Relaxed structures from a DFT study of an adlayer of chd on Ru(10-11)

They can include metastable forms and reference structures, such as a clean host or a free molecule. Learned potentials proposed many of the starting structures, and made any amorphous part.

A slab (C6H8Ru56), relaxed in rev-vdW-DF2 with the first 28 atoms held:
70
Lattice="9.7555 0 0 -4.8777 9.4871 0 0 0 25" pbc="T T F"
Ru 3.493 0 6
Ru 8.371 1.355 6
Ru 3.493 2.711 6
Ru -1.385 4.066 6
Ru 3.493 5.421 6
Ru -1.385 6.777 6
Ru 3.493 8.132 6
Ru 0.866 0 6.343
Ru 5.743 1.355 6.343
Ru 0.866 2.711 6.343
Ru 5.744 4.066 6.343
Ru 0.866 5.421 6.343
Ru 5.744 6.777 6.343
Ru 0.866 8.132 6.343
Ru 7.241 0 8.058
Ru 2.363 1.355 8.058
Ru 7.241 2.711 8.058
Ru 2.363 4.066 8.058
Ru -2.515 5.421 8.058
Ru 2.363 6.777 8.058
Ru -2.515 8.132 8.058
Ru 4.614 0 8.401
Ru -0.264 1.355 8.401
Ru 4.614 2.711 8.401
Ru -0.264 4.066 8.401
Ru 4.614 5.421 8.401
Ru -0.264 6.777 8.401
Ru 4.614 8.132 8.401
Ru 6.096 1.359 10.146
Ru 1.22 2.72 10.15
Ru 1.232 5.431 10.139
Ru 1.224 8.138 10.127
Ru 6.097 4.079 10.154
Ru 6.092 6.786 10.165
Ru -3.657 9.486 10.161
Ru 3.468 1.353 10.488
Ru 8.35 2.722 10.487
Ru 3.483 4.086 10.496
Ru -1.398 5.424 10.486
Ru 3.486 6.78 10.482
Ru -1.411 8.128 10.496
Ru 3.482 9.482 10.494
Ru 5.016 0.007 12.146
Ru 0.125 1.387 12.135
Ru 5.005 2.692 12.134
Ru 0.145 4.076 12.145
Ru 0.137 6.779 12.142
Ru 5.045 5.417 12.234
Ru 5.032 8.173 12.231
Ru 2.387 0.06 12.432
Ru 7.209 1.369 12.419
Ru 2.342 2.71 12.423
Ru 7.265 4.01 12.419
Ru 2.321 5.405 12.448
Ru 2.304 8.157 12.444
Ru -2.449 6.785 12.456
C 3.846 7.579 14.03
C 3.967 6.107 14.092
H -2.4 6.333 14.315
C 5.254 5.499 14.384
H 2.833 8 14.359
C 4.988 8.395 14.399
H 3.066 5.549 14.465
H 4.742 9.432 14.654
H 5.203 4.479 14.781
C 6.389 6.341 14.948
C -3.743 7.774 15.322
H -2.837 8.399 15.38
H -2.945 5.823 15.829
H 5.571 7.767 16.339

A slab (C6H8Ru56), relaxed in rev-vdW-DF2 with the first 28 atoms held:
70
Lattice="9.7555 0 0 -4.8777 9.4871 0 0 0 25" pbc="T T F"
Ru 3.493 0 6
Ru 8.371 1.355 6
Ru 3.493 2.711 6
Ru -1.385 4.066 6
Ru 3.493 5.421 6
Ru -1.385 6.777 6
Ru 3.493 8.132 6
Ru 0.866 0 6.343
Ru 5.743 1.355 6.343
Ru 0.866 2.711 6.343
Ru 5.744 4.066 6.343
Ru 0.866 5.421 6.343
Ru 5.744 6.777 6.343
Ru 0.866 8.132 6.343
Ru 7.241 0 8.058
Ru 2.363 1.355 8.058
Ru 7.241 2.711 8.058
Ru 2.363 4.066 8.058
Ru -2.515 5.421 8.058
Ru 2.363 6.777 8.058
Ru -2.515 8.132 8.058
Ru 4.614 0 8.401
Ru -0.264 1.355 8.401
Ru 4.614 2.711 8.401
Ru -0.264 4.066 8.401
Ru 4.614 5.421 8.401
Ru -0.264 6.777 8.401
Ru 4.614 8.132 8.401
Ru 1.225 -0.001 10.146
Ru 6.102 1.361 10.144
Ru 1.224 2.718 10.142
Ru 6.105 4.081 10.149
Ru 1.213 5.426 10.121
Ru 1.208 8.138 10.125
Ru 6.098 6.785 10.155
Ru 3.484 1.363 10.49
Ru 8.357 2.716 10.483
Ru 3.473 4.081 10.47
Ru -1.37 5.439 10.494
Ru 3.445 6.779 10.533
Ru -1.374 8.132 10.496
Ru 3.471 9.478 10.493
Ru 5.009 0.044 12.146
Ru 0.141 1.351 12.138
Ru 0.131 4.035 12.142
Ru 5.019 8.14 12.148
Ru 5.025 2.728 12.154
Ru 5.039 5.422 12.158
Ru 0.13 6.788 12.18
Ru 7.236 1.413 12.408
Ru 2.34 2.662 12.425
Ru 7.24 4.078 12.424
Ru -2.545 6.789 12.418
Ru -2.538 9.483 12.421
Ru 2.404 8.211 12.524
Ru 2.391 5.369 12.555
H 3.805 4.058 12.95
C 0.33 6.865 14.328
C 1.107 8.096 14.433
C 1.049 5.606 14.459
H 0.446 4.707 14.639
H 0.543 9.024 14.609
C 2.451 5.568 14.722
H -0.703 6.894 14.696
C 2.516 8.078 14.688
H 4.217 6.781 14.994
H 2.841 4.627 15.124
H 2.956 9.01 15.058
C 3.141 6.813 15.232
H 3.066 6.826 16.344

A slab (C6H8Ru56), relaxed in rev-vdW-DF2 with the first 28 atoms held:
70
Lattice="9.7555 0 0 -4.8777 9.4871 0 0 0 25" pbc="T T F"
Ru 3.493 0 6
Ru 8.371 1.355 6
Ru 3.493 2.711 6
Ru -1.385 4.066 6
Ru 3.493 5.421 6
Ru -1.385 6.777 6
Ru 3.493 8.132 6
Ru 0.866 0 6.343
Ru 5.743 1.355 6.343
Ru 0.866 2.711 6.343
Ru 5.744 4.066 6.343
Ru 0.866 5.421 6.343
Ru 5.744 6.777 6.343
Ru 0.866 8.132 6.343
Ru 7.241 0 8.058
Ru 2.363 1.355 8.058
Ru 7.241 2.711 8.058
Ru 2.363 4.066 8.058
Ru -2.515 5.421 8.058
Ru 2.363 6.777 8.058
Ru -2.515 8.132 8.058
Ru 4.614 0 8.401
Ru -0.264 1.355 8.401
Ru 4.614 2.711 8.401
Ru -0.264 4.066 8.401
Ru 4.614 5.421 8.401
Ru -0.264 6.777 8.401
Ru 4.614 8.132 8.401
Ru 6.09 1.358 10.147
Ru 1.228 5.428 10.141
Ru 1.222 8.139 10.14
Ru 1.218 -0.001 10.159
Ru 1.209 2.718 10.16
Ru 6.096 4.075 10.155
Ru 6.105 6.786 10.158
Ru 3.463 1.37 10.491
Ru 8.344 2.705 10.483
Ru 3.474 4.078 10.5
Ru -1.401 5.424 10.477
Ru 3.476 6.774 10.482
Ru -1.392 8.146 10.47
Ru 3.487 9.457 10.514
Ru 4.999 0.01 12.14
Ru 0.13 1.373 12.146
Ru 5.007 2.721 12.148
Ru 0.122 4.077 12.142
Ru 0.11 6.784 12.127
Ru 5.042 5.416 12.178
Ru 5.034 8.132 12.236
Ru 2.387 0.044 12.43
Ru 7.201 1.382 12.411
Ru 2.342 2.728 12.428
Ru 7.244 4.056 12.428
Ru 2.322 5.398 12.448
Ru -2.447 6.753 12.425
Ru 2.339 8.178 12.513
C 2.995 6.874 14.14
C 4.464 6.906 14.06
H 4.988 5.933 14.255
H 9.373 0.676 14.377
H 2.534 5.862 14.395
C 5.207 8.102 14.399
H -3.52 7.921 14.743
C 2.294 8.03 14.664
H 1.27 7.85 15.007
C 4.512 9.286 15.067
C 3.075 8.999 15.526
H 7.399 0.46 15.624
H 0.241 0.13 15.926
H 3.115 8.558 16.543

A slab (C6H8Ru56), relaxed in rev-vdW-DF2 with the first 28 atoms held:
70
Lattice="9.7555 0 0 -4.8777 9.4871 0 0 0 25" pbc="T T F"
Ru 3.493 0 6
Ru 8.371 1.355 6
Ru 3.493 2.711 6
Ru -1.385 4.066 6
Ru 3.493 5.421 6
Ru -1.385 6.777 6
Ru 3.493 8.132 6
Ru 0.866 0 6.343
Ru 5.743 1.355 6.343
Ru 0.866 2.711 6.343
Ru 5.744 4.066 6.343
Ru 0.866 5.421 6.343
Ru 5.744 6.777 6.343
Ru 0.866 8.132 6.343
Ru 7.241 0 8.058
Ru 2.363 1.355 8.058
Ru 7.241 2.711 8.058
Ru 2.363 4.066 8.058
Ru -2.515 5.421 8.058
Ru 2.363 6.777 8.058
Ru -2.515 8.132 8.058
Ru 4.614 0 8.401
Ru -0.264 1.355 8.401
Ru 4.614 2.711 8.401
Ru -0.264 4.066 8.401
Ru 4.614 5.421 8.401
Ru -0.264 6.777 8.401
Ru 4.614 8.132 8.401
Ru 6.104 1.362 10.14
Ru 6.096 4.074 10.131
Ru 1.217 0.007 10.155
Ru 1.226 2.719 10.159
Ru 1.218 5.424 10.158
Ru 6.094 6.779 10.155
Ru 1.214 8.141 10.152
Ru 8.354 0.014 10.501
Ru 3.471 1.359 10.48
Ru 8.355 2.707 10.483
Ru 3.484 4.08 10.472
Ru -1.394 5.386 10.517
Ru 3.471 6.789 10.494
Ru -1.413 8.127 10.483
Ru 5.003 0.005 12.141
Ru 4.992 2.718 12.128
Ru 5.005 5.428 12.139
Ru 0.14 6.801 12.133
Ru 0.159 1.348 12.186
Ru 0.157 4.079 12.248
Ru 5.014 8.139 12.15
Ru 7.192 1.334 12.443
Ru 2.431 2.69 12.428
Ru 2.383 5.473 12.431
Ru -2.525 6.794 12.431
Ru 2.341 8.149 12.426
Ru -2.508 9.481 12.427
Ru 7.213 4.085 12.499
C -0.38 2.777 13.999
H 0.079 1.751 14.172
C 7.919 2.852 14.19
C 0.453 3.901 14.386
H 7.399 1.895 14.478
H -1.721 6.122 14.523
H 1.493 3.627 14.644
C 7.297 4.075 14.648
H 6.297 3.972 15.078
C -1.623 5.224 15.188
H 0.456 5.842 15.344
C -0.129 4.909 15.364
H -2.04 5.551 16.156
H 0.013 4.471 16.372

A slab (C6H8Ru56), relaxed in rev-vdW-DF2 with the first 28 atoms held:
70
Lattice="9.7555 0 0 -4.8777 9.4871 0 0 0 25" pbc="T T F"
Ru 3.493 0 6
Ru 8.371 1.355 6
Ru 3.493 2.711 6
Ru -1.385 4.066 6
Ru 3.493 5.421 6
Ru -1.385 6.777 6
Ru 3.493 8.132 6
Ru 0.866 0 6.343
Ru 5.743 1.355 6.343
Ru 0.866 2.711 6.343
Ru 5.744 4.066 6.343
Ru 0.866 5.421 6.343
Ru 5.744 6.777 6.343
Ru 0.866 8.132 6.343
Ru 7.241 0 8.058
Ru 2.363 1.355 8.058
Ru 7.241 2.711 8.058
Ru 2.363 4.066 8.058
Ru -2.515 5.421 8.058
Ru 2.363 6.777 8.058
Ru -2.515 8.132 8.058
Ru 4.614 0 8.401
Ru -0.264 1.355 8.401
Ru 4.614 2.711 8.401
Ru -0.264 4.066 8.401
Ru 4.614 5.421 8.401
Ru -0.264 6.777 8.401
Ru 4.614 8.132 8.401
Ru 1.219 2.723 10.147
Ru 1.228 5.428 10.138
Ru 1.212 8.136 10.146
Ru 1.215 0.007 10.151
Ru 6.097 1.363 10.153
Ru 6.111 4.075 10.175
Ru 6.106 6.788 10.167
Ru 3.467 1.354 10.479
Ru 8.353 2.708 10.479
Ru 3.496 4.081 10.484
Ru -1.413 5.417 10.473
Ru 3.508 6.777 10.502
Ru -1.415 8.133 10.49
Ru 3.479 9.482 10.495
Ru 0.112 1.383 12.144
Ru 5.007 2.69 12.135
Ru 0.129 4.066 12.13
Ru 0.14 6.776 12.132
Ru 0.13 9.482 12.146
Ru 4.969 5.398 12.184
Ru 4.992 8.175 12.186
Ru 2.357 0.057 12.411
Ru 7.21 1.343 12.427
Ru 2.339 2.721 12.415
Ru 2.319 5.421 12.409
Ru 2.323 8.137 12.415
Ru 7.264 4.09 12.51
Ru -2.472 6.845 12.499
H 4.913 8.027 14.169
C 5.027 4.962 14.318
H 4.38 4.088 14.5
C 6.462 4.612 14.452
C -2.385 5.734 14.579
C -2.871 7.09 14.608
H -1.356 5.542 14.887
H 6.737 3.682 14.974
C 5.441 7.383 14.959
H -2.148 7.827 14.975
H 3.533 6.357 15.074
C 4.605 6.134 15.202
H 5.401 8.064 15.829
H 4.745 5.824 16.259

A slab (C12H16Ru56), relaxed in rev-vdW-DF2 with the first 28 atoms held:
84
Lattice="9.7555 0 0 -4.8777 9.4871 0 0 0 25" pbc="T T F"
Ru 3.493 0 6
Ru 8.371 1.355 6
Ru 3.493 2.711 6
Ru -1.385 4.066 6
Ru 3.493 5.421 6
Ru -1.385 6.777 6
Ru 3.493 8.132 6
Ru 0.866 0 6.343
Ru 5.743 1.355 6.343
Ru 0.866 2.711 6.343
Ru 5.744 4.066 6.343
Ru 0.866 5.421 6.343
Ru 5.744 6.777 6.343
Ru 0.866 8.132 6.343
Ru 7.241 0 8.058
Ru 2.363 1.355 8.058
Ru 7.241 2.711 8.058
Ru 2.363 4.066 8.058
Ru -2.515 5.421 8.058
Ru 2.363 6.777 8.058
Ru -2.515 8.132 8.058
Ru 4.614 0 8.401
Ru -0.264 1.355 8.401
Ru 4.614 2.711 8.401
Ru -0.264 4.066 8.401
Ru 4.614 5.421 8.401
Ru -0.264 6.777 8.401
Ru 4.614 8.132 8.401
Ru 6.105 1.365 10.14
Ru 1.213 2.716 10.145
Ru 1.206 5.426 10.148
Ru -3.65 9.485 10.133
Ru 6.084 4.067 10.163
Ru 6.092 6.789 10.155
Ru 1.219 8.137 10.156
Ru 8.353 0.002 10.47
Ru 3.484 1.356 10.472
Ru -1.393 2.715 10.477
Ru 3.482 4.038 10.52
Ru -1.416 5.426 10.49
Ru 3.481 6.802 10.52
Ru -1.387 8.136 10.479
Ru 0.131 1.363 12.134
Ru 0.115 4.071 12.138
Ru 5.013 5.431 12.136
Ru 0.127 6.779 12.143
Ru 5.012 0.002 12.15
Ru 5.019 2.735 12.29
Ru 5.031 8.134 12.25
Ru 7.276 1.379 12.416
Ru 7.254 4.093 12.43
Ru 2.323 5.41 12.413
Ru -2.49 6.761 12.429
Ru -2.485 9.474 12.405
Ru 2.34 2.733 12.497
Ru 2.356 8.091 12.532
C 4.479 1.47 14.031
C 3.018 9.419 14.122
C 4.487 9.355 14.063
H 4.974 0.472 14.19
H 0.139 0.835 14.245
C 3.011 1.463 14.157
H 2.556 0.46 14.412
H 7.48 0.967 14.358
H 4.372 6.145 14.44
C 5.187 8.142 14.421
C 5.201 2.647 14.47
C 2.286 2.623 14.635
H 2.898 4.692 14.608
H 6.251 2.489 14.741
C 2.288 8.297 14.683
H -3.536 8.276 14.762
H 1.283 2.443 15.033
H 1.267 8.501 15.024
C 4.454 7.012 15.128
C 3.023 3.793 15.258
C 4.512 3.536 15.486
H 5.06 4.482 15.591
C 3.053 7.389 15.617
H 2.467 6.483 15.831
H 5.067 6.67 15.979
H 2.544 4.063 16.216
H 4.621 3.011 16.458
H 3.152 7.927 16.583

A slab (C12H16Ru56), relaxed in rev-vdW-DF2 with the first 28 atoms held:
84
Lattice="9.7555 0 0 -4.8777 9.4871 0 0 0 25" pbc="T T F"
Ru 3.493 0 6
Ru 8.371 1.355 6
Ru 3.493 2.711 6
Ru -1.385 4.066 6
Ru 3.493 5.421 6
Ru -1.385 6.777 6
Ru 3.493 8.132 6
Ru 0.866 0 6.343
Ru 5.743 1.355 6.343
Ru 0.866 2.711 6.343
Ru 5.744 4.066 6.343
Ru 0.866 5.421 6.343
Ru 5.744 6.777 6.343
Ru 0.866 8.132 6.343
Ru 7.241 0 8.058
Ru 2.363 1.355 8.058
Ru 7.241 2.711 8.058
Ru 2.363 4.066 8.058
Ru -2.515 5.421 8.058
Ru 2.363 6.777 8.058
Ru -2.515 8.132 8.058
Ru 4.614 0 8.401
Ru -0.264 1.355 8.401
Ru 4.614 2.711 8.401
Ru -0.264 4.066 8.401
Ru 4.614 5.421 8.401
Ru -0.264 6.777 8.401
Ru 4.614 8.132 8.401
Ru 1.227 0.007 10.135
Ru 1.208 2.717 10.138
Ru 1.216 5.43 10.146
Ru 6.083 6.792 10.12
Ru 6.1 1.353 10.164
Ru 6.109 4.072 10.152
Ru 1.219 8.13 10.163
Ru 8.346 0.005 10.464
Ru 3.503 1.346 10.489
Ru 8.335 2.719 10.493
Ru 3.499 4.077 10.479
Ru -1.423 5.452 10.519
Ru 3.482 6.78 10.479
Ru -1.377 8.135 10.518
Ru 0.133 1.367 12.121
Ru 4.99 2.703 12.138
Ru 0.131 4.055 12.126
Ru 4.972 5.434 12.139
Ru 5.021 8.172 12.122
Ru 4.986 0.016 12.22
Ru 0.124 6.747 12.187
Ru 2.334 0.066 12.401
Ru 2.33 2.712 12.402
Ru 2.331 5.385 12.397
Ru 7.284 1.311 12.473
Ru 7.244 4.049 12.538
Ru -2.494 6.849 12.521
Ru 2.412 8.074 12.481
H -1.5 4.119 14.05
C 5.092 5.325 14.267
C 5.693 6.64 14.322
C 5.191 0.538 14.353
C 6.628 0.91 14.445
C 5.971 4.156 14.354
H 0.191 7.043 14.35
H 4.526 1.404 14.515
H 5.027 7.504 14.462
C 2.662 9.271 14.526
H 5.449 3.235 14.638
H 4.061 5.202 14.631
C 2.175 7.918 14.612
C -2.674 6.78 14.67
H 3.705 9.476 14.78
C 7.365 4.291 14.873
H 6.915 1.789 15.036
H 2.915 7.188 14.963
H -2.419 7.778 15.033
C 0.764 7.654 15.104
H -1.083 8.759 15.441
C -0.004 8.94 15.376
H 7.639 3.462 15.545
C -2.066 5.651 15.472
H -0.978 5.763 15.563
H 0.803 7.018 16.007
H 0.306 9.326 16.37
H -2.48 5.677 16.502

A slab (C12H16Ru56), relaxed in rev-vdW-DF2 with the first 28 atoms held:
84
Lattice="9.7555 0 0 -4.8777 9.4871 0 0 0 25" pbc="T T F"
Ru 3.493 0 6
Ru 8.371 1.355 6
Ru 3.493 2.711 6
Ru -1.385 4.066 6
Ru 3.493 5.421 6
Ru -1.385 6.777 6
Ru 3.493 8.132 6
Ru 0.866 0 6.343
Ru 5.743 1.355 6.343
Ru 0.866 2.711 6.343
Ru 5.744 4.066 6.343
Ru 0.866 5.421 6.343
Ru 5.744 6.777 6.343
Ru 0.866 8.132 6.343
Ru 7.241 0 8.058
Ru 2.363 1.355 8.058
Ru 7.241 2.711 8.058
Ru 2.363 4.066 8.058
Ru -2.515 5.421 8.058
Ru 2.363 6.777 8.058
Ru -2.515 8.132 8.058
Ru 4.614 0 8.401
Ru -0.264 1.355 8.401
Ru 4.614 2.711 8.401
Ru -0.264 4.066 8.401
Ru 4.614 5.421 8.401
Ru -0.264 6.777 8.401
Ru 4.614 8.132 8.401
Ru 6.091 1.359 10.142
Ru 1.205 2.707 10.141
Ru 1.213 5.426 10.127
Ru 1.229 8.139 10.148
Ru -3.668 9.485 10.136
Ru 6.09 4.071 10.152
Ru 6.102 6.791 10.157
Ru 3.469 1.359 10.504
Ru 8.334 2.706 10.476
Ru 3.482 4.063 10.513
Ru -1.41 5.418 10.476
Ru 3.47 6.775 10.479
Ru -1.387 8.161 10.473
Ru 3.5 9.458 10.524
Ru 0.119 1.368 12.132
Ru 0.121 4.075 12.131
Ru 0.113 6.773 12.121
Ru 4.996 0.006 12.165
Ru 4.992 2.768 12.204
Ru 5.032 5.428 12.157
Ru 5.069 8.138 12.25
Ru 7.263 1.373 12.421
Ru 2.326 2.733 12.419
Ru 7.286 4.105 12.424
Ru 2.313 5.398 12.422
Ru -2.442 6.744 12.424
Ru 2.415 0.055 12.538
Ru 2.368 8.155 12.529
C 4.477 6.811 14.001
C 5.443 1.361 14.139
C 3.013 6.785 14.086
H 5.005 5.823 14.164
C 4.417 0.349 14.314
H 2.005 2.772 14.281
H 2.54 5.764 14.33
H 6.486 1.036 14.39
C 5.122 2.768 14.354
C 5.238 7.973 14.407
H 9.374 0.527 14.529
C 3.017 0.734 14.518
H 6.005 3.355 14.657
H -3.495 7.737 14.738
C 2.331 7.913 14.688
H -0.165 8.862 14.706
C 2.719 2.162 14.957
H 1.323 7.684 15.051
H -2.407 9.475 15.111
C 4.557 9.108 15.168
C 3.946 3.011 15.283
H 3.67 4.077 15.301
C 3.149 8.75 15.656
H 2.043 2.127 15.833
H 7.489 0.183 15.939
H -4.575 9.392 16.035
H 4.284 2.756 16.31
H 3.238 8.158 16.59

A slab (C18H24Ru56), relaxed in rev-vdW-DF2 with the first 28 atoms held:
98
Lattice="9.7555 0 0 -4.8777 9.4871 0 0 0 25" pbc="T T F"
Ru 3.493 0 6
Ru 8.371 1.355 6
Ru 3.493 2.711 6
Ru -1.385 4.066 6
Ru 3.493 5.421 6
Ru -1.385 6.777 6
Ru 3.493 8.132 6
Ru 0.866 0 6.343
Ru 5.743 1.355 6.343
Ru 0.866 2.711 6.343
Ru 5.744 4.066 6.343
Ru 0.866 5.421 6.343
Ru 5.744 6.777 6.343
Ru 0.866 8.132 6.343
Ru 7.241 0 8.058
Ru 2.363 1.355 8.058
Ru 7.241 2.711 8.058
Ru 2.363 4.066 8.058
Ru -2.515 5.421 8.058
Ru 2.363 6.777 8.058
Ru -2.515 8.132 8.058
Ru 4.614 0 8.401
Ru -0.264 1.355 8.401
Ru 4.614 2.711 8.401
Ru -0.264 4.066 8.401
Ru 4.614 5.421 8.401
Ru -0.264 6.777 8.401
Ru 4.614 8.132 8.401
Ru 1.225 0.013 10.125
Ru 1.204 2.708 10.133
Ru 6.115 4.069 10.14
Ru 1.2 5.43 10.139
Ru 6.072 6.792 10.113
Ru 6.1 1.354 10.152
Ru 1.208 8.133 10.16
Ru 8.353 0.022 10.477
Ru 3.492 1.335 10.462
Ru -1.379 2.714 10.513
Ru 3.473 4.075 10.466
Ru -1.408 5.451 10.524
Ru 3.462 6.773 10.488
Ru -1.386 8.141 10.526
Ru 5.013 2.691 12.11
Ru 4.967 5.438 12.117
Ru 5.017 8.165 12.12
Ru 0.13 1.421 12.201
Ru 0.099 4.043 12.163
Ru 0.109 6.771 12.186
Ru 0.11 9.48 12.21
Ru 2.348 0.049 12.394
Ru 2.349 5.425 12.394
Ru 7.25 1.317 12.458
Ru 2.488 2.721 12.513
Ru 7.199 4.067 12.521
Ru -2.506 6.851 12.515
Ru 2.416 8.074 12.476
H -1.6 4.287 14.06
C 1.887 3.887 14.249
C 5.058 5.392 14.234
C 0.121 2.111 14.298
C 0.466 3.567 14.26
C 5.942 4.226 14.325
C 5.663 6.709 14.268
H 0.24 6.923 14.344
C 5.168 0.398 14.353
C 6.588 0.83 14.424
H 2.127 4.979 14.409
H 4.989 7.574 14.395
H 1.368 0.312 14.515
H 4.485 1.242 14.494
C 2.651 9.212 14.51
H -0.93 2.002 14.589
H 5.454 3.287 14.599
H 4.048 5.298 14.641
C 2.21 7.848 14.611
C 2.813 2.889 14.697
C -2.718 6.85 14.665
H 3.688 9.43 14.757
H -0.106 4.246 14.905
C 7.309 4.375 14.887
H 6.828 1.717 15.034
H 3.807 3.243 14.963
H 2.982 7.154 14.964
H -2.47 7.854 15.013
C 1.02 1.177 15.136
C 0.813 7.534 15.103
C 0.028 8.801 15.393
H 7.578 3.535 15.549
C -2.168 5.732 15.518
H -1.039 8.588 15.498
C 2.249 1.887 15.684
H -1.091 5.859 15.696
H 0.44 0.724 15.963
H 3.01 1.159 15.997
H 0.869 6.884 15.998
H 0.364 9.2 16.375
H -2.657 5.755 16.515
H 1.964 2.45 16.598

A slab (C18H24Ru56), relaxed in rev-vdW-DF2 with the first 28 atoms held:
98
Lattice="9.7555 0 0 -4.8777 9.4871 0 0 0 25" pbc="T T F"
Ru 3.493 0 6
Ru 8.371 1.355 6
Ru 3.493 2.711 6
Ru -1.385 4.066 6
Ru 3.493 5.421 6
Ru -1.385 6.777 6
Ru 3.493 8.132 6
Ru 0.866 0 6.343
Ru 5.743 1.355 6.343
Ru 0.866 2.711 6.343
Ru 5.744 4.066 6.343
Ru 0.866 5.421 6.343
Ru 5.744 6.777 6.343
Ru 0.866 8.132 6.343
Ru 7.241 0 8.058
Ru 2.363 1.355 8.058
Ru 7.241 2.711 8.058
Ru 2.363 4.066 8.058
Ru -2.515 5.421 8.058
Ru 2.363 6.777 8.058
Ru -2.515 8.132 8.058
Ru 4.614 0 8.401
Ru -0.264 1.355 8.401
Ru 4.614 2.711 8.401
Ru -0.264 4.066 8.401
Ru 4.614 5.421 8.401
Ru -0.264 6.777 8.401
Ru 4.614 8.132 8.401
Ru 1.228 0.011 10.132
Ru 1.201 2.709 10.139
Ru 6.116 4.07 10.14
Ru 1.201 5.431 10.132
Ru 6.075 6.795 10.116
Ru 6.1 1.353 10.155
Ru 1.209 8.135 10.158
Ru 8.357 0.025 10.482
Ru 3.49 1.342 10.47
Ru -1.377 2.711 10.517
Ru 3.475 4.079 10.461
Ru -1.409 5.449 10.523
Ru 3.467 6.774 10.484
Ru -1.384 8.14 10.527
Ru 5.017 2.697 12.111
Ru 4.968 5.438 12.117
Ru 5.019 8.17 12.127
Ru 0.134 1.407 12.219
Ru 0.104 4.045 12.164
Ru 0.11 6.765 12.183
Ru 0.108 9.467 12.215
Ru 2.355 0.048 12.397
Ru 2.352 5.428 12.376
Ru 7.246 1.307 12.466
Ru 2.481 2.754 12.489
Ru 7.197 4.064 12.52
Ru -2.503 6.845 12.513
Ru 2.415 8.066 12.472
H -1.629 4.274 14.088
C 5.023 5.364 14.235
C -0.007 2.12 14.312
C 0.438 3.548 14.255
C 5.913 4.204 14.324
C 5.614 6.684 14.264
H 0.257 6.841 14.331
C 5.166 0.317 14.367
C 6.58 0.757 14.424
C 1.873 3.732 14.386
H 4.937 7.546 14.383
H 2.475 0.479 14.511
H 4.502 1.163 14.541
H 8.67 2.086 14.501
C 2.65 9.144 14.503
C 2.754 2.641 14.649
H 5.422 3.267 14.602
H 2.204 4.763 14.617
H 4.01 5.254 14.628
C 2.223 7.776 14.603
C -2.766 6.84 14.655
H 3.686 9.376 14.732
H -0.104 4.283 14.866
C 7.277 4.367 14.9
H 2.999 7.083 14.946
H 6.811 1.641 15.042
H 3.751 2.919 14.995
H -2.533 7.85 15
C 0.831 7.45 15.094
C 2.228 1.336 15.203
C 0.728 1.353 15.413
C 0.04 8.707 15.398
H 0.368 0.318 15.527
C -2.216 5.732 15.523
H -1.022 8.48 15.51
H 7.541 3.536 15.575
H -1.142 5.866 15.711
H 0.891 6.789 15.98
H 2.755 1.075 16.139
H 0.507 1.865 16.374
H 0.38 9.101 16.381
H -2.716 5.761 16.514

A slab (C18H24Ru56), relaxed in rev-vdW-DF2 with the first 28 atoms held:
98
Lattice="9.7555 0 0 -4.8777 9.4871 0 0 0 25" pbc="T T F"
Ru 3.493 0 6
Ru 8.371 1.355 6
Ru 3.493 2.711 6
Ru -1.385 4.066 6
Ru 3.493 5.421 6
Ru -1.385 6.777 6
Ru 3.493 8.132 6
Ru 0.866 0 6.343
Ru 5.743 1.355 6.343
Ru 0.866 2.711 6.343
Ru 5.744 4.066 6.343
Ru 0.866 5.421 6.343
Ru 5.744 6.777 6.343
Ru 0.866 8.132 6.343
Ru 7.241 0 8.058
Ru 2.363 1.355 8.058
Ru 7.241 2.711 8.058
Ru 2.363 4.066 8.058
Ru -2.515 5.421 8.058
Ru 2.363 6.777 8.058
Ru -2.515 8.132 8.058
Ru 4.614 0 8.401
Ru -0.264 1.355 8.401
Ru 4.614 2.711 8.401
Ru -0.264 4.066 8.401
Ru 4.614 5.421 8.401
Ru -0.264 6.777 8.401
Ru 4.614 8.132 8.401
Ru 6.097 1.372 10.136
Ru 1.222 2.72 10.149
Ru 6.068 4.068 10.11
Ru 6.067 6.783 10.106
Ru -3.661 9.482 10.117
Ru 1.217 5.432 10.167
Ru 1.233 8.132 10.163
Ru 8.35 0.006 10.467
Ru 3.475 1.349 10.459
Ru -1.398 2.747 10.489
Ru 3.494 4.035 10.524
Ru -1.413 5.433 10.518
Ru 3.485 6.807 10.523
Ru -1.377 8.1 10.493
Ru 5.014 0.002 12.131
Ru 0.148 1.359 12.111
Ru 0.144 4.057 12.147
Ru 5.026 5.415 12.112
Ru 0.128 6.769 12.214
Ru 5.05 2.722 12.301
Ru 5.036 8.12 12.263
Ru 7.291 1.386 12.392
Ru 2.385 5.419 12.424
Ru -2.489 9.463 12.371
Ru 2.378 2.722 12.511
Ru 7.296 4.079 12.529
Ru -2.49 6.773 12.485
Ru 2.38 8.126 12.563
C 4.476 1.342 13.949
H 0.194 3.634 13.988
C 4.545 9.415 14.014
C 7.969 0.064 14.067
H 4.942 0.306 14.062
C 3.023 1.378 14.111
H 0.246 0.873 14.184
H 7.637 1.142 14.276
H 2.529 0.391 14.36
C -0.182 6.626 14.373
C 5.167 8.186 14.44
C 5.254 2.431 14.476
C -2.446 5.595 14.55
C -1.634 6.772 14.469
C -1.862 4.269 14.583
H 4.196 6.26 14.6
H 6.279 2.158 14.722
C 2.373 2.545 14.661
H 3.167 4.55 14.716
H 0.309 7.539 14.701
C 2.319 8.527 14.725
C -0.388 4.148 14.84
H -3.57 8.312 14.798
H 6.292 5.691 14.918
H 1.406 5.326 15.039
H -1.996 7.681 14.959
H 1.396 2.348 15.105
H 7.299 3.547 15.146
H 1.347 8.877 15.089
C 0.325 5.446 15.177
C 4.378 7.148 15.234
C 3.18 3.637 15.344
C 4.636 3.261 15.578
H -0.223 3.392 15.631
C 3.039 7.673 15.74
H 5.23 4.165 15.779
H 2.406 6.84 16.078
H 4.984 6.815 16.095
H 2.706 3.912 16.303
H 0.158 5.667 16.255
H 4.701 2.643 16.499
H 3.219 8.306 16.634
